Relaxed structures from a DFT study of these cases:
- N on O's site with added F near the interface of amorphous Al2O3 on amorphous InGaZnO4
- N on O's site near the interface of amorphous Al2O3 on amorphous InGaZnO4

They can include metastable forms and reference structures, such as a clean host or a free molecule. Learned potentials proposed many of the starting structures, and made any amorphous part.

A periodic cell (Al52FGa20In20NO157Zn20, charge +2), relaxed in r2SCAN:
271
Lattice="11 0 0 0 11 0 0 0 25.6374" pbc="T T T"
O 7.575 9.484 0.23
O 0.275 9.916 0.24
Ga 8.298 3.763 0.291
In 2.583 3.963 0.503
Zn 6.943 0.252 0.691
Zn 3.545 0.549 0.686
O 5.703 7.195 0.667
Ga 5.697 5.31 1.077
O 8.973 5.335 1.091
In 3.58 7.525 1.099
O 1.393 7.725 1.144
In 9.411 9.092 1.056
O 5.845 3.243 1.171
In 10.957 6.148 1.167
O 3.845 5.393 1.347
O 9.102 2.709 1.609
Zn 0.016 2.898 1.636
O 3.339 9.838 1.634
O 0.407 0.973 1.738
O 3.081 2.208 1.657
Zn 1.46 9.649 1.838
O 0.936 4.488 2.187
O 5.833 0.305 2.374
O 9.643 7.553 2.55
O 8.787 10.626 2.451
Ga 5.797 2.139 2.569
O 6.401 5.577 2.871
Zn 8.446 5.835 2.943
Ga 10.362 0.316 3.082
O 4.299 7.72 3.112
Ga 2.851 2.042 3.454
Zn 8.865 2.903 3.507
O 0.391 9.741 3.496
In 4.27 9.902 3.523
O 1.053 6.733 3.728
O 7.159 2.144 3.822
O 4.601 2.722 3.889
Zn 4.972 4.729 3.945
Ga 1.336 4.894 3.979
Ga 10.735 7.994 3.987
In 7.376 10.943 4.114
O 2.932 0.404 4.248
O 9.379 4.583 4.239
Zn 2.873 7.141 4.286
In 6.04 7.347 4.305
O 1.635 3.032 4.365
O 10.107 1.493 4.474
O 6.03 9.411 4.486
O 3.206 5.212 4.587
O 7.938 6.918 5.013
Zn 1.582 10.198 5.021
O 2.937 8.846 5.16
Ga 5.748 2.465 5.475
O 6.174 4.289 5.536
O 8.772 10.081 5.463
Zn 0.15 2.963 5.656
O 10.688 8.156 5.802
O 6.624 0.942 5.927
O 0.857 4.933 5.925
In 8.335 5.018 5.954
O 5.043 6.854 6.136
In 2.799 4.1 6.404
In 9.77 0.577 6.458
O 4.163 2.398 6.57
In 8.68 8.262 6.579
O 0.813 10.78 6.71
Zn 0.316 6.558 6.777
Zn 2.772 0.949 6.98
O 9.738 2.677 7.011
In 3.847 8.301 6.966
O 1.526 2.546 7.178
Zn 5.69 5.398 7.296
O 4.2 10.427 7.252
O 9.42 6.33 7.398
In 6.405 10.839 7.628
O 1.742 7.694 7.692
O 7.449 4.456 7.771
O 7.051 8.83 7.768
Ga 0.781 9.305 7.85
O 8.455 0.447 8.123
O 4.033 4.547 8.088
In 8.105 2.576 8.494
Ga 4.408 2.705 8.513
O 6.088 1.916 8.598
O 10.105 9.079 8.643
In 0.23 3.093 8.761
Zn 8.538 5.543 9.014
O 3.34 1.183 9.062
O 4.202 8.405 9.073
Ga 3.938 10.313 9.139
O 5.922 6.135 9.186
O 1.952 9.857 9.254
O 10.903 1.178 9.54
O 9.431 3.85 9.641
In 6.305 8.16 9.598
Zn 2.222 7.796 9.736
O 5.772 10.435 9.812
Zn 1.631 0.609 10.005
O 1.665 3.922 9.998
In 9.345 10.939 9.982
Ga 4.6 5.242 10.098
Ga 9.954 7.928 10.147
O 8.279 7.091 10.215
O 4.524 3.373 10.366
O 0.461 6.975 10.436
Zn 6.086 1.423 10.506
O 8.052 1.534 10.561
O 3.165 6.322 10.665
Ga 2.851 3.031 11.176
O 9.701 9.384 11.321
F 3.493 10.175 11.353
O 2.119 1.433 11.645
In 1.158 5.332 11.591
N 2.864 8.864 11.617
In 9.187 2.836 11.713
O 5.436 5.861 11.898
Zn 7.511 6.244 11.926
Ga 4.225 7.348 11.915
O 5.775 8.49 12.005
O 5.281 1.237 12.227
O 10.947 3.666 12.269
Zn 5.554 10.385 12.257
O 8.138 4.53 12.395
O 2.817 4.249 12.533
O 10.1 1.06 12.753
Ga 0.925 1.241 13.015
Ga 9.715 8.927 13.116
O 8.242 7.72 13.177
Zn 4.37 4.87 13.378
Ga 2.108 9.021 13.39
O 3.287 7.287 13.486
O 0.424 8.209 13.503
O 0.552 5.595 13.644
Ga 5.939 2.056 13.704
O 7.785 2.187 13.769
Ga 6.67 8.369 13.838
O 1.521 10.729 13.891
O 5.881 3.865 14.01
Al 0.067 3.971 14.078
Al 7.78 4.067 14.062
O 6.371 10.163 14.085
O 1.006 2.487 14.318
O 9.469 9.921 14.612
Al 0.554 6.914 14.726
In 9.304 1.052 14.789
O 9.44 3.785 14.85
O 7.47 5.582 15.037
O 3.067 9.179 15.063
O 5.691 7.58 15.238
O 4.123 5.669 15.322
Al 3.648 7.483 15.338
O 5.333 1.436 15.369
O 1.971 6.749 15.716
O 10.168 7.209 15.735
Al 1.954 10.429 15.653
Al 6.213 10.921 15.683
O 3.081 3.381 15.828
Al 5.826 5.648 15.816
Al 1.413 2.502 16.076
O 0.675 4.254 16.053
Al 2.455 5.024 16.073
Al 8.578 6.489 16.135
Al 9.805 8.98 16.105
O 7.845 0.295 16.243
O 2.266 0.989 16.3
O 8.131 8.269 16.328
Al 4.594 2.732 16.42
O 0.464 9.666 16.36
O 10.542 1.86 16.455
Al 9.811 3.55 16.671
O 5.745 4.079 16.777
O 5.508 9.742 16.779
Al 6.481 8.212 16.947
O 8.915 5.106 17.217
O 8.074 2.777 17.251
O 6.679 6.38 17.348
O 3.956 7.653 17.29
Al 7.274 4.279 17.646
O 2.725 10.143 17.672
Al 7.9 1.127 17.798
O 2.514 5.204 17.846
O 4.299 1.911 17.932
Al 4.187 9.302 17.864
Al 2.636 1.04 18.148
O 1.542 2.568 18.055
Al 0.981 9.578 18.069
Al 2.729 6.865 18.339
O 10.326 3.498 18.497
O 1.362 7.937 18.546
O 10.166 9.087 18.524
Al 1.163 4.285 18.647
O 6.48 0.51 18.653
Al 10.892 1.776 18.656
O 6.726 8.483 18.718
O 0.878 0.194 18.829
O 9.331 0.802 18.77
O 0.12 5.731 18.907
Al 9.45 5.025 19.215
Al 7.194 6.77 19.156
Al 10.688 7.43 19.248
O 7.457 4.733 19.344
O 8.941 6.824 19.311
Al 5.115 1.5 19.481
O 4.544 9.337 19.642
Al 9.476 10.284 19.659
Al 6.377 9.955 19.807
O 3.331 0.878 19.891
O 3.45 6.736 19.949
O 1.881 4.23 20.345
O 5.937 6.379 20.352
O 0.45 1.907 20.451
O 5.981 2.793 20.459
O 7.992 10.157 20.519
Al 0.981 0.188 20.721
Al 6.141 4.614 20.799
Al 4.839 7.757 20.756
O 5.563 0.343 20.888
O 9.757 4.7 20.947
O 2.073 9.748 20.852
O 0.11 7.466 20.986
Al 3.76 10.471 20.96
Al 2.949 5.465 21.057
O 10.457 10.339 21.078
Al 1.301 2.988 21.486
O 6.197 8.771 21.466
O 4.372 4.569 21.645
Al 6.592 1.652 21.828
Al 0.043 5.761 21.822
Al 1.673 8.181 21.783
O 3.609 8.229 22.022
O 1.808 6.284 22.137
Al 7.586 9.609 22.152
O 8.258 2.336 22.254
O 7.179 4.853 22.305
Al 8.853 4.178 22.394
O 1 0.462 22.536
O 2.692 2.45 22.51
O 0.445 3.985 22.636
O 3.867 10.926 22.771
Al 4.139 3.366 22.928
Al 10.606 10.237 22.876
O 6.987 0.101 23.018
O 9.062 9.075 22.998
O 5.606 2.393 23.137
O 9.781 5.944 23.091
Al 2.468 0.848 23.316
O 0.764 8.848 23.276
O 5.021 6.436 23.617
Al 6.579 5.765 23.712
Al 4.149 7.911 23.652
Al 9.278 7.463 23.776
Al 5.348 10.832 23.758
Al 8.698 1.712 23.874
O 9.998 0.529 24.188
O 9.315 3.542 24.2
O 7.579 7.169 24.201
Al 0.104 3.938 24.333
O 5.363 9.125 24.26
O 4.061 3.483 24.695
O 2.832 8.056 24.783
O 2.147 0.53 24.976
Al 5.713 2.647 25.028
Al 1.048 8.397 25.02
O 6.702 4.617 25.099
O 5.2 0.814 25.248
O 7.508 1.96 25.193
O 1 5.154 25.216
O 10.269 7.663 25.241
Al 6.561 8.226 25.211
O 0.587 2.579 25.342
Al 0.44 0.748 25.501

A periodic cell (Al52FGa20In20NO157Zn20, charge +1, net moment 1 μB), relaxed in r2SCAN:
271
Lattice="11 0 0 0 11 0 0 0 25.6374" pbc="T T T"
O 7.599 9.481 0.234
O 0.287 9.905 0.249
Ga 8.31 3.727 0.32
In 2.587 3.93 0.521
Zn 6.932 0.243 0.663
Zn 3.564 0.512 0.664
O 5.728 7.182 0.673
Ga 5.713 5.292 1.093
O 8.997 5.294 1.104
In 3.595 7.5 1.084
O 1.404 7.702 1.134
In 9.428 9.07 1.082
O 5.871 3.208 1.186
In 10.973 6.118 1.161
O 3.858 5.373 1.336
O 3.114 2.166 1.646
O 9.081 2.622 1.617
Zn 10.983 2.865 1.647
O 3.369 9.789 1.601
O 0.422 0.944 1.763
Zn 1.49 9.624 1.837
O 0.955 4.431 2.176
O 5.842 0.258 2.341
O 9.676 7.502 2.541
O 8.843 10.54 2.547
Ga 5.82 2.081 2.576
O 6.418 5.52 2.886
Zn 8.482 5.761 2.966
Ga 10.417 0.27 3.14
O 4.349 7.669 3.099
Ga 2.877 1.972 3.439
Zn 8.877 2.8 3.525
O 0.444 9.68 3.505
In 4.334 9.849 3.485
O 1.09 6.653 3.707
O 7.163 2.048 3.857
O 4.623 2.648 3.906
Zn 5.007 4.661 3.987
Ga 1.357 4.807 3.977
Ga 10.782 7.926 3.969
O 2.966 0.32 4.198
In 7.463 10.892 4.213
O 9.381 4.484 4.252
Zn 2.912 7.065 4.252
In 6.098 7.295 4.299
O 1.652 2.94 4.356
O 6.091 9.364 4.464
O 10.103 1.403 4.554
O 3.224 5.131 4.598
O 7.982 6.836 5.022
Zn 1.645 10.122 5.024
O 2.996 8.768 5.129
Ga 5.76 2.366 5.503
Zn 0.131 2.844 5.65
O 6.189 4.189 5.561
O 8.797 10.045 5.633
O 10.71 8.059 5.773
O 0.855 4.814 5.894
O 6.697 0.899 6.027
In 8.334 4.913 5.969
O 5.104 6.737 6.116
In 2.8 3.981 6.399
O 4.169 2.288 6.593
In 8.743 8.166 6.639
In 9.809 0.477 6.703
Zn 0.32 6.445 6.72
O 0.889 10.681 6.73
In 3.921 8.201 6.921
Zn 2.756 0.838 7.015
O 9.714 2.596 7.077
O 1.512 2.461 7.179
O 4.258 10.306 7.226
Zn 5.705 5.301 7.327
O 9.448 6.181 7.383
O 1.791 7.549 7.575
In 6.467 10.738 7.702
O 7.434 4.354 7.802
O 7.056 8.703 7.764
Ga 0.841 9.166 7.824
O 4.036 4.433 8.101
O 8.469 0.358 8.372
O 10.152 8.901 8.524
Ga 4.404 2.546 8.552
In 8.013 2.47 8.594
O 6.043 1.74 8.736
In 0.187 3.009 8.751
O 3.309 1.028 9.033
Zn 8.55 5.447 9.018
O 4.229 8.216 9.049
Ga 3.935 10.139 9.088
O 5.902 6.013 9.249
O 2.057 9.657 9.225
O 10.912 1.057 9.426
Zn 2.212 7.57 9.549
In 6.35 8.074 9.619
O 9.393 3.755 9.689
O 5.706 10.252 9.798
Zn 1.619 0.442 9.977
O 1.583 3.923 9.984
Ga 4.513 5.104 10.043
Ga 9.897 7.955 10.116
O 8.298 6.981 10.182
In 9.385 0.124 10.422
O 4.418 3.254 10.369
O 0.431 7.024 10.447
Zn 5.99 1.002 10.709
O 7.887 1.591 10.73
O 3.108 6.276 10.661
Ga 2.76 3.005 11.148
O 9.244 9.279 11.328
F 0.683 10.1 11.345
In 1.058 5.337 11.547
O 2.099 1.394 11.611
In 9.062 2.977 11.754
Ga 4.323 7.21 11.787
O 5.257 5.547 11.878
Zn 7.426 6.339 11.94
O 6.054 7.995 11.925
O 10.891 3.677 12.296
O 5.067 1 12.424
N 3.384 8.858 12.434
O 2.72 4.212 12.543
O 8.045 4.64 12.462
O 10.02 1.038 12.587
Ga 1.622 9.398 12.754
Ga 0.825 1.358 12.916
Ga 9.555 8.931 13.141
Zn 4.413 10.332 13.311
Zn 4.312 4.687 13.402
O 3.477 7.615 13.404
O 8.249 7.649 13.422
O 0.319 8.278 13.358
O 0.569 5.673 13.6
Ga 5.945 1.946 13.691
O 7.795 2.205 13.779
Ga 6.611 8.384 13.779
O 1.488 10.854 13.854
O 5.834 3.752 14.029
Al 0.042 4.064 14.1
Al 7.689 4.092 14.103
O 6.25 10.14 14.144
O 0.892 2.503 14.304
Al 0.603 7.049 14.618
O 9.492 9.965 14.653
In 9.319 1.075 14.784
O 9.395 3.898 14.851
O 7.376 5.588 15.084
O 3.382 9.474 15.12
O 4.095 5.782 15.183
O 5.705 7.647 15.29
Al 3.686 7.698 15.315
O 5.329 1.426 15.408
Al 2.014 10.487 15.545
O 2.019 6.919 15.598
O 10.232 7.27 15.664
Al 6.226 10.928 15.745
O 3.08 3.459 15.755
Al 5.747 5.777 15.861
Al 1.406 2.571 16.039
O 0.698 4.341 15.963
Al 2.458 5.141 15.984
Al 8.645 6.524 15.979
O 7.855 0.363 16.249
Al 9.859 9.009 16.179
O 2.243 1.041 16.27
O 0.569 9.673 16.293
O 10.498 1.941 16.438
Al 4.588 2.793 16.385
O 8.187 8.25 16.371
Al 9.735 3.612 16.667
O 5.677 4.171 16.77
O 5.593 9.77 16.878
Al 6.547 8.238 16.995
O 8.019 2.892 17.233
O 8.903 5.215 17.186
O 3.927 7.72 17.275
O 6.583 6.415 17.426
Al 7.228 4.432 17.614
O 2.766 10.243 17.736
Al 7.887 1.233 17.789
O 2.493 5.292 17.765
O 4.285 1.996 17.917
Al 4.2 9.357 17.855
O 1.532 2.638 18.01
Al 1.037 9.65 18.017
Al 2.641 1.107 18.119
Al 2.724 6.927 18.331
O 10.152 9.154 18.395
O 10.313 3.567 18.461
O 1.364 8.012 18.539
O 6.48 0.596 18.644
Al 10.887 1.845 18.636
Al 1.168 4.36 18.608
O 0.853 0.249 18.795
O 9.319 0.884 18.752
O 6.778 8.526 18.763
O 0.125 5.795 18.864
Al 9.456 5.094 19.201
Al 7.213 6.814 19.196
Al 10.699 7.488 19.232
O 7.47 4.8 19.338
O 8.958 6.887 19.345
Al 5.113 1.575 19.465
O 4.563 9.38 19.639
Al 9.482 10.341 19.602
Al 6.387 10.014 19.8
O 3.326 0.956 19.883
O 3.462 6.768 19.927
O 1.893 4.275 20.309
O 0.459 1.952 20.423
O 5.952 6.426 20.393
O 5.995 2.847 20.453
O 8.01 10.225 20.499
Al 0.989 0.227 20.688
Al 6.156 4.658 20.812
Al 4.851 7.807 20.752
O 2.096 9.793 20.837
O 5.563 0.401 20.87
O 9.782 4.734 20.924
Al 3.77 10.539 20.931
Al 2.959 5.504 21.048
O 0.13 7.518 20.964
O 10.472 10.354 21.025
Al 1.312 3.032 21.459
O 6.204 8.832 21.466
O 4.373 4.599 21.645
Al 6.604 1.694 21.819
Al 0.052 5.814 21.797
Al 1.686 8.209 21.766
O 3.616 8.23 22.021
O 1.814 6.303 22.132
Al 7.61 9.649 22.127
O 8.279 2.359 22.242
O 7.204 4.872 22.313
Al 8.893 4.213 22.387
O 0.999 0.492 22.503
O 2.693 2.48 22.499
O 0.438 3.993 22.626
Al 10.62 10.253 22.841
O 3.873 10.952 22.751
Al 4.143 3.394 22.93
O 6.992 0.126 23
O 9.076 9.092 22.971
O 5.619 2.432 23.127
O 9.787 5.971 23.066
Al 2.466 0.868 23.298
O 0.78 8.875 23.266
O 5.039 6.436 23.632
Al 4.158 7.905 23.648
Al 6.597 5.763 23.731
Al 5.356 10.829 23.732
Al 9.285 7.482 23.765
Al 8.719 1.729 23.862
O 10.012 0.53 24.171
O 9.331 3.549 24.203
O 7.594 7.175 24.205
Al 0.122 3.919 24.33
O 5.371 9.128 24.261
O 4.064 3.477 24.7
O 2.837 8.047 24.772
O 2.15 0.522 24.957
Al 5.724 2.651 25.024
Al 1.053 8.394 25.01
O 6.707 4.605 25.113
O 5.207 0.812 25.218
O 7.516 1.955 25.172
O 1.018 5.133 25.212
O 10.281 7.662 25.228
Al 6.572 8.227 25.216
O 0.587 2.56 25.354
Al 0.448 0.73 25.511

A periodic cell (Al52FGa20In20NO157Zn20, net moment 2 μB), relaxed in r2SCAN:
271
Lattice="11 0 0 0 11 0 0 0 25.6374" pbc="T T T"
Ga 8.316 3.748 0.333
O 7.599 9.488 0.275
O 0.291 9.92 0.277
In 2.595 3.961 0.517
Zn 6.918 0.252 0.647
Zn 3.571 0.53 0.667
O 5.742 7.203 0.764
Ga 5.722 5.31 1.111
O 8.991 5.322 1.125
In 3.595 7.508 1.121
In 9.43 9.083 1.111
O 5.878 3.23 1.205
In 10.962 6.136 1.17
O 1.395 7.713 1.182
O 3.865 5.381 1.371
O 3.116 2.198 1.635
O 9.104 2.652 1.629
O 3.379 9.807 1.606
Zn 0.008 2.892 1.657
O 0.443 0.971 1.777
Zn 1.504 9.64 1.854
O 0.952 4.477 2.2
O 5.858 0.279 2.347
Ga 5.85 2.101 2.588
O 9.697 7.528 2.595
O 8.865 10.562 2.565
O 6.431 5.546 2.91
Zn 8.488 5.802 2.98
Ga 10.436 0.296 3.146
O 4.324 7.7 3.143
Ga 2.902 2.011 3.427
Zn 8.893 2.841 3.531
O 0.471 9.717 3.533
In 4.363 9.878 3.472
O 1.129 6.707 3.793
O 7.191 2.066 3.864
O 4.645 2.672 3.908
Zn 5.019 4.68 3.986
Ga 1.388 4.853 3.984
Ga 10.816 7.974 4.011
O 3.006 0.354 4.156
In 7.474 10.913 4.213
O 9.378 4.525 4.268
In 6.089 7.321 4.314
O 1.683 2.976 4.351
Zn 2.942 7.121 4.38
O 6.106 9.388 4.467
O 10.127 1.438 4.555
O 3.247 5.167 4.615
O 7.978 6.886 5.049
Zn 1.7 10.212 5.018
O 3.037 8.849 5.214
Ga 5.77 2.394 5.518
Zn 0.161 2.87 5.641
O 6.191 4.216 5.566
O 8.822 10.056 5.611
O 10.757 8.113 5.834
O 0.866 4.818 5.897
O 6.693 0.91 6.021
In 8.31 4.959 5.968
O 5.089 6.81 6.138
In 2.82 4.002 6.388
O 4.176 2.314 6.6
In 9.837 0.496 6.666
Zn 0.325 6.436 6.728
In 8.744 8.204 6.657
O 0.893 10.713 6.708
In 3.973 8.3 7.005
Zn 2.777 0.844 7.137
O 9.766 2.606 7.073
O 1.548 2.47 7.175
Zn 5.689 5.347 7.328
O 9.456 6.223 7.379
O 4.296 10.38 7.395
O 1.827 7.513 7.577
Ga 0.818 9.121 7.699
In 6.465 10.798 7.736
O 7.463 4.394 7.81
O 7.048 8.757 7.781
O 4.017 4.488 8.108
O 8.493 0.39 8.331
In 8.107 2.531 8.531
Ga 4.4 2.64 8.544
O 10.151 8.886 8.489
O 6.077 1.871 8.651
In 0.265 3.007 8.756
Zn 8.59 5.473 9.011
O 3.339 1.127 9.123
O 4.261 8.293 9.141
O 2.023 9.662 9.097
O 5.92 6.073 9.233
Ga 3.955 10.202 9.313
O 10.97 1.063 9.431
Zn 2.204 7.585 9.542
In 6.362 8.095 9.628
O 9.505 3.819 9.677
O 5.821 10.367 9.916
Zn 1.619 0.34 10.049
O 1.65 3.942 9.988
Ga 4.57 5.217 10.09
Ga 9.923 7.943 10.081
O 8.29 6.988 10.207
In 9.405 0.13 10.361
O 4.492 3.365 10.401
O 0.437 6.973 10.432
Zn 6.059 1.374 10.548
O 7.977 1.685 10.621
O 3.155 6.36 10.734
Ga 2.81 3.01 11.158
O 9.228 9.282 11.233
F 0.705 9.945 11.36
N 3.312 9.866 11.396
O 2.143 1.39 11.611
In 1.062 5.282 11.572
In 9.174 2.956 11.713
O 5.417 5.783 11.979
Zn 7.506 6.263 11.954
Ga 4.249 7.215 12.007
O 5.694 8.436 12.031
O 5.2 1.197 12.245
Zn 5.234 10.315 12.184
O 0.039 3.481 12.324
O 10.035 0.941 12.465
O 8.17 4.587 12.467
O 2.727 4.209 12.556
Ga 1.886 9.238 12.709
Ga 0.828 1.266 12.854
Ga 9.618 8.95 13.02
O 8.185 7.715 13.233
O 3.144 7.827 13.317
O 0.359 8.261 13.317
Zn 4.363 4.644 13.353
O 0.324 5.596 13.541
Ga 5.989 1.943 13.693
O 7.837 2.15 13.742
Ga 6.62 8.433 13.821
O 1.569 10.725 13.762
O 5.897 3.746 13.989
O 6.343 10.233 14.017
Al 0.037 3.936 14.122
Al 7.736 4.053 14.089
O 0.665 2.221 14.405
Al 0.497 6.973 14.542
O 9.497 9.979 14.534
In 9.401 1.113 14.767
O 9.388 3.76 14.893
O 7.398 5.591 15.028
O 4.075 5.714 15.117
Al 3.537 7.529 15.149
O 5.627 7.623 15.181
O 5.374 1.439 15.401
O 3.17 9.309 15.448
O 1.925 6.756 15.494
Al 1.823 10.463 15.474
O 10.14 7.269 15.608
Al 6.307 10.951 15.648
O 3.063 3.359 15.753
Al 5.744 5.756 15.791
O 0.722 4.241 15.882
Al 2.433 5.045 15.981
Al 9.783 9.02 16.034
Al 1.376 2.472 16.104
Al 8.563 6.527 16.054
O 7.924 0.341 16.23
O 2.204 0.922 16.323
O 8.106 8.303 16.29
O 0.44 9.709 16.348
Al 4.587 2.756 16.406
O 10.479 1.89 16.591
Al 9.69 3.55 16.724
O 5.664 4.173 16.747
O 5.582 9.788 16.729
Al 6.465 8.245 16.995
Al 3.924 9.364 17.06
O 8.892 5.171 17.173
O 3.969 7.611 17.192
O 7.983 2.86 17.262
O 6.641 6.422 17.339
Al 7.205 4.41 17.625
Al 7.901 1.191 17.79
O 2.479 5.277 17.754
O 4.264 1.972 17.934
O 1.534 2.62 18.033
O 2.779 10.195 17.972
Al 0.998 9.632 18.092
Al 2.627 1.049 18.206
Al 2.784 6.924 18.347
O 10.289 3.551 18.498
O 1.363 7.952 18.464
O 6.452 0.59 18.588
O 10.192 9.142 18.571
Al 10.852 1.817 18.658
Al 1.188 4.342 18.662
O 6.77 8.538 18.718
O 0.841 0.257 18.841
O 9.271 0.845 18.834
O 0.125 5.759 18.909
Al 9.448 5.084 19.223
Al 7.209 6.838 19.186
O 7.453 4.813 19.329
O 8.956 6.873 19.295
Al 10.717 7.469 19.253
Al 5.1 1.585 19.496
Al 6.321 10.068 19.673
Al 9.416 10.296 19.695
O 4.655 9.355 19.878
O 3.34 0.974 19.95
O 3.446 6.76 19.96
O 1.92 4.25 20.34
O 5.938 6.442 20.359
O 0.443 1.959 20.453
O 5.977 2.89 20.454
O 7.905 10.066 20.509
Al 0.933 0.226 20.741
Al 6.139 4.692 20.824
O 5.643 0.45 20.875
Al 4.87 7.836 20.857
O 2.038 9.783 20.87
Al 3.737 10.493 20.924
O 9.744 4.756 20.952
O 0.112 7.521 20.987
Al 2.941 5.52 21.088
O 10.386 10.425 21.118
Al 1.312 3.023 21.49
O 4.374 4.64 21.689
Al 6.599 1.717 21.829
Al 0.024 5.828 21.816
Al 1.664 8.189 21.806
O 6.195 8.602 21.862
O 3.549 8.172 22.093
O 1.773 6.27 22.172
Al 7.561 9.592 22.184
O 8.27 2.375 22.264
O 7.189 4.903 22.331
Al 8.875 4.225 22.419
O 0.995 0.495 22.548
O 2.697 2.487 22.535
O 0.403 3.974 22.637
O 3.886 10.938 22.745
Al 4.146 3.414 22.95
Al 10.595 10.254 22.904
O 7.003 0.125 23.042
O 9.065 9.096 23.031
O 5.627 2.464 23.14
O 9.774 5.974 23.107
Al 2.483 0.859 23.306
O 0.763 8.874 23.306
Al 4.16 7.918 23.7
Al 5.358 10.81 23.747
Al 6.59 5.789 23.759
O 5.019 6.434 23.771
Al 9.272 7.487 23.809
Al 8.697 1.72 23.879
O 10.004 0.543 24.216
O 9.32 3.554 24.232
Al 0.113 3.924 24.342
O 7.596 7.17 24.29
O 5.31 9.156 24.406
O 4.072 3.499 24.718
O 2.823 8.04 24.821
O 2.158 0.527 24.969
Al 5.729 2.672 25.035
Al 1.052 8.401 25.044
O 6.715 4.611 25.131
O 5.202 0.838 25.217
O 7.513 1.964 25.2
O 1.009 5.141 25.226
O 10.28 7.67 25.269
Al 6.557 8.232 25.27
O 0.597 2.575 25.369
Al 0.457 0.746 25.525
